Relaxed point defects in TiW7 (Im-3m)

Each is one defect in a periodic cell, named by the atoms that it adds and removes. Nearby atoms may have rearranged, and its site needn't be the most stable one. Unless it was free, the lattice is the bulk crystal's, which may come from another functional.

One interstitial Cu atom (CuTi8W56), relaxed in r2SCAN with the lattice free:
65
Lattice="6.359 6.2733 -6.3589 6.2732 6.3589 6.3589 6.359 -6.3589 6.2733" pbc="T T T"
Ti 3.195 3.138 -3.168
W 6.357 6.287 -3.227
Ti 9.505 9.449 -3.168
Ti 9.432 3.212 -3.095
W 8.037 4.607 -1.699
W 7.934 1.49 -1.597
W 11.136 1.508 -1.617
W 1.6 1.563 -1.584
W 4.764 4.678 -1.628
W 7.966 7.88 -1.628
Ti 6.709 5.935 -0.371
W 9.549 -0.08 -0.044
W 3.19 -0.011 -0.027
W 6.357 3.079 -0.019
W 9.555 3.089 -0.002
W 3.178 3.157 0.016
W 9.565 6.287 -0.019
W 9.487 9.466 0.017
W 1.575 -1.564 1.543
W 7.959 -1.637 1.53
W 11.122 1.522 1.54
W 4.777 -1.584 1.561
W 7.945 1.529 1.562
W 1.586 1.595 1.582
W 4.763 1.573 1.575
W 4.743 4.741 1.595
W 7.966 4.678 1.573
W 11.114 4.699 1.563
W 7.903 7.901 1.595
W 11.071 7.881 1.575
W 14.228 7.867 1.561
W 11.048 11.058 1.582
W 3.196 0.031 3.141
W 6.364 -0.012 3.147
W 9.537 -0.036 3.124
Ti 9.505 3.138 3.142
W 12.68 3.107 3.124
W 12.655 6.279 3.147
W 12.613 9.448 3.141
W 6.398 -3.149 3.177
W 6.321 3.157 3.16
W 15.792 6.245 3.177
W 6.309 6.335 3.202
W 9.487 6.323 3.16
W 7.959 -1.606 4.72
W 11.102 1.542 4.708
W 7.922 1.563 4.738
W 11.081 4.722 4.738
W 14.25 4.685 4.72
W 7.891 4.753 4.737
W 4.794 -1.564 4.762
W 4.755 1.596 4.752
W 4.722 4.771 4.775
W 11.048 7.888 4.752
W 6.364 -3.179 6.314
Ti 6.337 -0.004 6.322
W 9.495 -0.024 6.302
W 12.668 3.149 6.302
W 6.296 3.18 6.332
W 9.434 3.21 6.298
Ti 12.648 6.307 6.322
Ti 6.289 6.355 6.359
Cu 11.907 0.736 7.062
W 7.922 -1.588 7.889
W 10.679 1.964 8.29
